Relaxed structures from a DFT study of these cases:
- atomic N on the Pt(111) surface; 2.1 N atoms/nm²
- subsurface interstitial N under the Pt(111) surface; 2.1 N atoms/nm²
- inward diffusion of N at the Pt(111) surface; 2.1 N atoms/nm²
- outward diffusion of N at the Pt(111) surface; 2.1 N atoms/nm²
- the transition state for diffusion of N into the Pt(111) surface; 2.1 N atoms/nm²

They can include metastable forms, forms that only their symmetry keeps from distorting, and reference structures, such as a clean host or a free molecule. Many lattices were held, and may come from another functional. Learned potentials proposed many of the starting structures, and made any amorphous part.

A slab (1 N and 42 Pt atoms), relaxed in rev-vdW-DF2 with the first 14 atoms held:
43
Lattice="7.3901 0 0 -3.695 6.4 0 0 0 24.9" pbc="T T F"
Pt 4.223 0.61 5.5
Pt -0.528 1.524 5.5
Pt 2.111 2.438 5.5
Pt 4.751 3.352 5.5
Pt 0 4.267 5.5
Pt 2.639 5.181 5.5
Pt -2.112 6.095 5.5
Pt 5.807 0.305 7.781
Pt 1.056 1.219 7.781
Pt 3.695 2.133 7.781
Pt -1.056 3.048 7.781
Pt 1.584 3.962 7.781
Pt 4.223 4.876 7.781
Pt -0.528 5.79 7.781
Pt 0.002 0.002 10.054
Pt 2.637 0.915 10.053
Pt 5.28 1.824 10.055
Pt 0.524 2.742 10.054
Pt 3.168 3.656 10.052
Pt -1.583 4.568 10.052
Pt 1.058 5.486 10.052
Pt 4.223 0.613 12.321
Pt -0.527 1.522 12.339
Pt 2.113 2.437 12.326
Pt 4.75 3.35 12.326
Pt 0.007 4.262 12.319
Pt 2.641 5.178 12.326
Pt -2.115 6.089 12.32
Pt 5.809 0.302 14.611
Pt 1.057 1.219 14.611
Pt 3.723 2.136 14.618
Pt -1.055 3.045 14.611
Pt 1.576 3.935 14.618
Pt 4.208 4.896 14.618
Pt -0.526 5.788 14.568
Pt 2.683 0.903 16.877
Pt 3.17 3.658 16.916
Pt -1.59 4.614 16.876
Pt 1.027 5.458 16.877
Pt 5.217 1.851 17.014
Pt 0.582 2.788 17.014
Pt 3.711 6.334 17.014
N -0.526 1.525 17.999

A slab (1 N and 42 Pt atoms), relaxed in rev-vdW-DF2 with the first 14 atoms held:
43
Lattice="7.3901 0 0 -3.695 6.4 0 0 0 24.9" pbc="T T F"
Pt 4.223 0.61 5.5
Pt -0.528 1.524 5.5
Pt 2.111 2.438 5.5
Pt 4.751 3.352 5.5
Pt 0 4.267 5.5
Pt 2.639 5.181 5.5
Pt -2.112 6.095 5.5
Pt 5.807 0.305 7.781
Pt 1.056 1.219 7.781
Pt 3.695 2.133 7.781
Pt -1.056 3.048 7.781
Pt 1.584 3.962 7.781
Pt 4.223 4.876 7.781
Pt -0.528 5.79 7.781
Pt 7.387 0.004 10.05
Pt 2.641 0.914 10.051
Pt 5.277 1.829 10.06
Pt 0.527 2.744 10.052
Pt 3.165 3.658 10.053
Pt -1.587 4.569 10.05
Pt 1.054 5.485 10.053
Pt 4.219 0.61 12.332
Pt -0.532 1.526 12.331
Pt 2.11 2.438 12.321
Pt 4.745 3.354 12.332
Pt -0.008 4.266 12.32
Pt 2.634 5.187 12.321
Pt -2.116 6.097 12.314
Pt 5.784 0.301 14.619
Pt 1.052 1.232 14.595
Pt 3.687 2.152 14.618
Pt -1.051 3.042 14.618
Pt 1.575 3.965 14.595
Pt 4.203 4.879 14.595
Pt -0.531 5.784 14.596
Pt 0.018 0.035 16.887
Pt 2.637 0.88 16.886
Pt 5.267 1.835 16.925
Pt -1.636 4.589 16.887
Pt 0.477 2.713 17.01
Pt 3.206 3.646 17.009
Pt 1.032 5.545 17.011
N 1.572 3.969 18.023

A slab (1 N and 42 Pt atoms), relaxed in rev-vdW-DF2 with the first 14 atoms held:
43
Lattice="7.3901 0 0 -3.695 6.4 0 0 0 24.9" pbc="T T F"
Pt 4.223 0.61 5.5
Pt -0.528 1.524 5.5
Pt 2.111 2.438 5.5
Pt 4.751 3.352 5.5
Pt 0 4.267 5.5
Pt 2.639 5.181 5.5
Pt -2.112 6.095 5.5
Pt 5.807 0.305 7.781
Pt 1.056 1.219 7.781
Pt 3.695 2.133 7.781
Pt -1.056 3.048 7.781
Pt 1.584 3.962 7.781
Pt 4.223 4.876 7.781
Pt -0.528 5.79 7.781
Pt 7.381 0.005 10.046
Pt 2.641 0.905 10.047
Pt 0.536 2.749 10.047
Pt 5.281 1.835 10.059
Pt 3.171 3.653 10.059
Pt -1.59 4.572 10.059
Pt 1.056 5.486 10.066
Pt 4.226 0.603 12.342
Pt -0.521 1.547 12.315
Pt 2.126 2.422 12.315
Pt 4.75 3.353 12.349
Pt 0.004 4.275 12.342
Pt 2.63 5.183 12.341
Pt -2.134 6.092 12.315
Pt 5.913 0.429 14.629
Pt 1.055 1.22 14.611
Pt 3.739 2.103 14.636
Pt -1.051 3.104 14.635
Pt 1.636 3.809 14.631
Pt 4.173 4.855 14.635
Pt -0.688 5.823 14.631
N 1.056 5.487 15.41
Pt 0.023 0.003 16.983
Pt 2.625 0.938 16.984
Pt 5.281 1.854 16.999
Pt 0.514 2.726 16.984
Pt 3.184 3.645 16.999
Pt -1.606 4.566 16.999
Pt 1.055 5.488 17.33

A slab (1 N and 42 Pt atoms), relaxed in rev-vdW-DF2 with the first 14 atoms held:
43
Lattice="7.3901 0 0 -3.695 6.4 0 0 0 24.9" pbc="T T F"
Pt 4.223 0.61 5.5
Pt -0.528 1.524 5.5
Pt 2.111 2.438 5.5
Pt 4.751 3.352 5.5
Pt 0 4.267 5.5
Pt 2.639 5.181 5.5
Pt -2.112 6.095 5.5
Pt 5.807 0.305 7.781
Pt 1.056 1.219 7.781
Pt 3.695 2.133 7.781
Pt -1.056 3.048 7.781
Pt 1.584 3.962 7.781
Pt 4.223 4.876 7.781
Pt -0.528 5.79 7.781
Pt 3.132 3.649 10.04
Pt 1.067 5.521 10.04
Pt -3.669 6.374 10.04
Pt 2.64 0.915 10.086
Pt 5.281 1.838 10.071
Pt 0.519 2.74 10.071
Pt -1.577 4.566 10.071
Pt -0.472 1.362 12.332
Pt 4.585 3.386 12.331
Pt 0.115 4.395 12.331
Pt 2.641 5.181 12.335
Pt 4.234 0.665 12.384
Pt 2.061 2.419 12.384
Pt -2.066 6.06 12.383
N -1.053 3.048 13.083
Pt 5.805 0.306 14.698
Pt 1.06 1.21 14.708
Pt 3.691 2.14 14.709
Pt 1.59 3.959 14.698
Pt 4.23 4.882 14.697
Pt -0.515 5.795 14.708
Pt -1.051 3.048 15.014
Pt 0.005 0.02 17.008
Pt 2.647 0.918 17.036
Pt 3.191 3.656 17.008
Pt 1.052 5.479 17.01
Pt 5.263 1.802 17.16
Pt 0.573 2.742 17.157
Pt -1.589 4.61 17.157

A slab (1 N and 42 Pt atoms), relaxed in rev-vdW-DF2 with the first 14 atoms held:
43
Lattice="7.3901 0 0 -3.695 6.4 0 0 0 24.9" pbc="T T F"
Pt 4.223 0.61 5.5
Pt -0.528 1.524 5.5
Pt 2.111 2.438 5.5
Pt 4.751 3.352 5.5
Pt 0 4.267 5.5
Pt 2.639 5.181 5.5
Pt -2.112 6.095 5.5
Pt 5.807 0.305 7.781
Pt 1.056 1.219 7.781
Pt 3.695 2.133 7.781
Pt -1.056 3.048 7.781
Pt 1.584 3.962 7.781
Pt 4.223 4.876 7.781
Pt -0.528 5.79 7.781
Pt 2.612 0.921 10.024
Pt 5.3 1.851 10.022
Pt 1.065 5.458 10.023
Pt 0.528 2.743 10.074
Pt 3.175 3.655 10.087
Pt -1.584 4.58 10.087
Pt 3.689 6.395 10.087
Pt 4.226 0.611 12.15
Pt -0.514 1.515 12.378
Pt 2.117 2.453 12.379
Pt 4.755 3.351 12.39
Pt -0.011 4.263 12.379
Pt 2.639 5.181 12.39
Pt -2.107 6.099 12.39
N 4.229 0.612 14.087
Pt 1.117 1.245 14.698
Pt -1.058 2.99 14.698
Pt 1.541 4 14.698
Pt 4.229 4.878 14.727
Pt 5.987 0.268 14.8
Pt 3.647 2.304 14.802
Pt -0.642 5.662 14.802
Pt 0.535 2.744 17.007
Pt 0.059 0.001 17.087
Pt 2.659 0.923 17.066
Pt 5.286 1.815 17.065
Pt 3.148 3.705 17.087
Pt -1.602 4.527 17.087
Pt 1.05 5.494 17.065

A slab (1 N and 42 Pt atoms), relaxed in rev-vdW-DF2 with the first 14 atoms held:
43
Lattice="7.3901 0 0 -3.695 6.4 0 0 0 24.9" pbc="T T F"
Pt 4.223 0.61 5.5
Pt -0.528 1.524 5.5
Pt 2.111 2.438 5.5
Pt 4.751 3.352 5.5
Pt 0 4.267 5.5
Pt 2.639 5.181 5.5
Pt -2.112 6.095 5.5
Pt 5.807 0.305 7.781
Pt 1.056 1.219 7.781
Pt 3.695 2.133 7.781
Pt -1.056 3.048 7.781
Pt 1.584 3.962 7.781
Pt 4.223 4.876 7.781
Pt -0.528 5.79 7.781
Pt 0.526 2.741 10.049
Pt -1.583 4.574 10.049
Pt 1.059 5.484 10.049
Pt 0 0 10.062
Pt 2.639 0.914 10.059
Pt 5.28 1.828 10.059
Pt 3.168 3.658 10.059
Pt 4.223 0.611 12.326
Pt -0.524 1.523 12.334
Pt 2.115 2.437 12.326
Pt 4.75 3.35 12.326
Pt 0.001 4.266 12.312
Pt 2.639 5.183 12.335
Pt -2.112 6.092 12.334
Pt 5.802 0.298 14.624
Pt 1.055 1.225 14.624
Pt 3.696 2.132 14.625
Pt -1.053 3.042 14.604
Pt 1.588 3.964 14.605
Pt 4.232 4.873 14.624
Pt -0.531 5.79 14.605
N 3.696 2.131 16.646
Pt 0.583 2.777 16.926
Pt -1.576 4.504 16.926
Pt 0.998 5.51 16.926
Pt -3.694 6.397 16.959
Pt 2.487 0.71 17.116
Pt 5.531 1.793 17.116
Pt 3.071 3.888 17.116
